Relaxed structures from a DFT study of the aqueous equilibrium [Al(HO2)(H2O)5]²⁺ ⇌ [Al(HO2)(OH)(H2O)4]⁺ + H⁺; ligand, in any protonation state: peroxide

They can include metastable forms and fragments. Learned potentials proposed many of the starting structures.

A dissolved species (1 Al, 11 H and 7 O atoms, charge +2, singlet), relaxed in B3LYP-D4 in a continuum of water:
19
pbc="F F F"
Al 0.073 -0.104 0.102
O 1.084 -0.349 -1.399
O 0.429 0.101 -2.619
O -0.764 -1.84 -0.087
O -1.35 0.749 -0.866
O 0.938 1.578 0.529
O -0.963 0.154 1.704
O 1.423 -0.961 1.168
H 1.026 0.805 -2.93
H -0.705 -2.291 -0.946
H -1.646 -2.02 0.28
H -1.621 1.651 -0.622
H -1.03 0.776 -1.802
H 0.512 2.233 1.108
H 1.384 2.062 -0.186
H -1.933 0.212 1.669
H -0.727 -0.319 2.52
H 1.591 -1.913 1.062
H 2.28 -0.525 1.314

A dissolved species (1 Al, 11 H and 7 O atoms, charge +2, singlet), relaxed in B3LYP-D4 in a continuum of water:
19
pbc="F F F"
Al 0.094 -0.116 0.05
O -1.422 -1.069 -0.308
O -2.495 -0.258 -0.864
O 0.78 -0.393 -1.741
O -0.381 0.117 1.914
O 1.725 0.838 0.405
O 1.001 -1.73 0.569
O -0.697 1.553 -0.481
H -1.315 0.027 2.168
H 0.735 -2.2 1.378
H 2.41 0.449 0.976
H 0.161 -0.684 -2.431
H -0.776 2.276 0.166
H 1.742 1.801 0.538
H 1.392 0.246 -2.146
H 1.224 -2.399 -0.1
H -1.613 1.308 -0.769
H -2.567 -0.596 -1.774
H 0.003 0.832 2.45

A dissolved species (1 Al, 11 H and 7 O atoms, charge +2, singlet), relaxed in B3LYP-D4 in a continuum of water:
19
pbc="F F F"
Al -0.043 -0.134 -0.085
O -1.748 -0.241 0.569
O -1.939 0.482 1.818
O 0.571 0.89 1.421
O -0.596 -1.175 -1.596
O 1.742 -0.014 -0.794
O -0.447 1.443 -1.137
O 0.459 -1.798 0.773
H -2.536 1.205 1.556
H -0.25 1.051 1.953
H 1 1.75 1.275
H -0.311 -2.096 -1.719
H -0.718 -0.775 -2.473
H 2.006 -0.566 -1.55
H 2.513 0.062 -0.205
H -1.23 1.969 -0.902
H 0.253 2.061 -1.41
H 1.381 -1.985 1.017
H -0.108 -2.131 1.489

A dissolved species with 12 outer waters (1 Al, 35 H and 19 O atoms, charge +2, singlet), relaxed in B3LYP-D4 in a continuum of water:
55
pbc="F F F"
Al -0.249 -0.141 0.869
O -1.942 -0.279 1.708
O -2.48 0.969 2.217
O 0.06 1.49 1.862
O -0.604 -1.78 -0.014
O 1.457 -0.004 0.052
O -1.007 0.815 -0.614
O 0.611 -1.154 2.278
H -3.004 1.291 1.446
H -0.825 1.766 2.192
H 0.493 2.275 1.423
H -0.874 -2.588 0.514
H -1.141 -1.775 -0.861
H 1.555 0.09 -0.942
H 2.178 0.541 0.469
H -1.971 1.051 -0.586
H -0.514 1.552 -1.064
H 1.382 -0.722 2.755
H 0.01 -1.543 2.954
O 1.38 3.429 0.611
H 1.262 4.369 0.815
H 1.113 3.3 -0.333
O -3.624 1.276 -0.29
H -4.004 0.365 -0.271
H -4.232 1.838 -0.793
O 1.78 0.369 -2.537
H 1.223 -0.193 -3.124
H 2.718 0.254 -2.826
O -1.582 -2.145 3.56
H -1.975 -2.064 4.441
H -1.931 -1.397 3.006
O -1.946 -1.834 -2.286
H -2.612 -1.129 -2.304
H -1.286 -1.581 -2.973
O 2.642 0.075 3.434
H 3.379 -0.507 3.674
H 2.982 0.644 2.706
O 3.28 1.58 1.207
H 2.784 2.413 1.023
H 4.155 1.679 0.801
O 0.055 -1.148 -4.091
H 0.453 -1.944 -4.481
H -0.266 -0.636 -4.851
O -1.393 -3.865 1.43
H -1.5 -3.43 2.308
H -0.696 -4.527 1.555
O 0.536 2.639 -1.838
H 0.202 3.19 -2.562
H 1.088 1.924 -2.249
O -4.025 -1.342 0.338
H -3.699 -1.975 -0.319
H -3.22 -1.074 0.855
O 4.421 0.118 -3.194
H 4.631 0.229 -4.135
H 4.774 -0.758 -2.969

A dissolved species (1 Al, 10 H and 7 O atoms, charge +1, singlet), relaxed in B3LYP-D4 in a continuum of water:
18
pbc="F F F"
Al 0.248 0.082 -0.252
O -0.368 -1.386 0.699
O -1.682 -1.197 1.297
O 1.567 0.387 1.21
O 0.96 1.365 -1.253
O 1.462 -1.224 -1.08
O -1.036 1.227 0.689
O -1.09 -0.328 -1.668
H -1.528 -1.461 2.221
H 1.336 0.082 2.103
H 1.951 1.275 1.302
H 0.829 2.274 -0.956
H 2.4 -0.98 -1.158
H 1.435 -2.143 -0.765
H -1.658 0.597 1.128
H -1.568 1.848 0.166
H -1.895 -0.817 -1.43
H -1.362 0.4 -2.252

A dissolved species (1 Al, 8 H and 6 O atoms, charge +1, singlet), relaxed in B3LYP-D4 in a continuum of water:
15
pbc="F F F"
Al -0.311 0.117 0.171
O 0.331 0.653 -2.465
O -0.57 -0.089 -1.602
O -1.184 1.136 1.279
O -1.681 -1.241 0.345
O 1.21 1.275 -0.138
O 0.917 -1.096 0.924
H 0.82 -0.058 -2.916
H -0.802 1.988 1.526
H -1.609 -2.105 -0.093
H -2.113 -1.382 1.205
H 1.25 2.15 0.282
H 1.269 1.397 -1.118
H 0.654 -1.896 1.411
H 1.819 -0.848 1.189

A dissolved species (1 Al, 10 H and 7 O atoms, charge +1, singlet), relaxed in B3LYP-D4 in a continuum of water:
18
pbc="F F F"
Al -0.13 -0.156 0.282
O -0.726 1.126 -0.918
O 0.246 1.478 -1.944
O -1.671 0.442 1.343
O 0.294 -1.328 1.548
O 1.321 -0.643 -0.945
O -1.314 -1.47 -0.632
O 1.011 1.236 1.139
H -0.264 1.351 -2.763
H -1.855 1.394 1.411
H -1.752 0.073 2.239
H 0.853 -2.071 1.287
H 1.323 0.073 -1.626
H 2.22 -0.702 -0.582
H -1.528 -1.322 -1.568
H -1.109 -2.415 -0.533
H 1.779 0.938 1.655
H 1.302 1.997 0.609

A dissolved species (1 Al, 10 H and 7 O atoms, charge +1, singlet), relaxed in B3LYP-D4 in a continuum of water:
18
pbc="F F F"
Al 0.002 -0.043 0.394
O 0.302 -1.869 0.271
O 0.398 -2.399 -1.087
O -0.475 1.877 0.286
O -1.956 -0.329 0.185
O 1.927 0.435 0.416
O -0.005 -0.019 2.173
O 0.196 0.103 -1.548
H 1.304 -2.755 -1.11
H -0.432 2.356 1.131
H -0.078 2.456 -0.386
H -2.506 0.364 -0.217
H -2.242 -1.174 -0.199
H 2.282 1.022 -0.272
H 2.282 0.752 1.263
H -0.77 -0.425 2.599
H 0.299 -0.843 -1.836
H -0.529 0.489 -2.066

A dissolved species (1 Al, 10 H and 7 O atoms, charge +1, singlet), relaxed in B3LYP-D4 in a continuum of water:
18
pbc="F F F"
Al -0.042 0.094 0.085
O -0.276 1.31 1.443
O -1.56 2.007 1.351
O -0.61 -1.423 1.217
O 1.729 -0.222 0.884
O -1.625 0.368 -0.724
O 0.465 -1.272 -1.234
O 0.894 1.417 -1.04
H -0.939 -2.233 0.792
H -1.219 -1.218 1.946
H 2.526 0.092 0.425
H 1.941 -1.086 1.275
H -1.951 1.572 0.55
H -2.283 -0.334 -0.644
H 1.394 -1.498 -1.41
H -0.001 -1.266 -2.087
H 0.825 1.341 -2.007
H 0.732 2.35 -0.819

A dissolved species with 12 outer waters (1 Al, 34 H and 19 O atoms, charge +1, singlet), relaxed in B3LYP-D4 in a continuum of water:
54
pbc="F F F"
Al -0.311 -0.171 0.595
O -0.171 -2.039 0.79
O -0.105 -2.828 -0.431
O -0.514 1.76 0.338
O -2.257 -0.303 0.441
O 1.646 0.064 0.562
O -0.365 0.029 2.41
O -0.158 -0.337 -1.326
H 0.871 -2.859 -0.606
H -0.119 2.258 1.097
H -0.206 2.209 -0.496
H -2.746 0.443 0.001
H -2.563 -1.137 -0.007
H 2.001 0.617 -0.187
H 2.137 0.365 1.381
H -1.241 -0.14 2.782
H -0.248 -1.286 -1.547
H -0.777 0.192 -1.921
O 2.951 0.863 2.744
H 3.906 0.703 2.718
H 2.569 0.162 3.341
O 1.499 -0.986 4.047
H 0.752 -0.616 3.499
H 1.664 -1.85 3.607
O 0.507 2.537 2.752
H 0.149 1.611 2.826
H 1.469 2.39 2.751
O -3.605 1.616 -0.881
H -3.659 2.493 -0.473
H -4.536 1.345 -1.083
O 0.39 2.888 -1.933
H 0.559 3.842 -1.938
H 1.275 2.444 -1.914
O 2.539 -2.294 -0.691
H 3.228 -2.821 -0.258
H 2.375 -1.523 -0.102
O 2.63 1.415 -1.554
H 3.479 1.859 -1.408
H 2.82 0.649 -2.161
O 1.554 -3.271 2.435
H 2.373 -3.364 1.925
H 0.921 -2.811 1.815
O 2.965 -0.837 -3.002
H 2.901 -1.461 -2.241
H 3.846 -0.984 -3.38
O -1.652 1.218 -2.803
H -1.02 1.959 -2.683
H -2.397 1.425 -2.191
O -2.864 -2.624 -0.794
H -1.926 -2.892 -0.874
H -3.167 -2.495 -1.706
O -6.096 0.708 -1.487
H -6.611 1.292 -2.067
H -6.662 0.576 -0.71
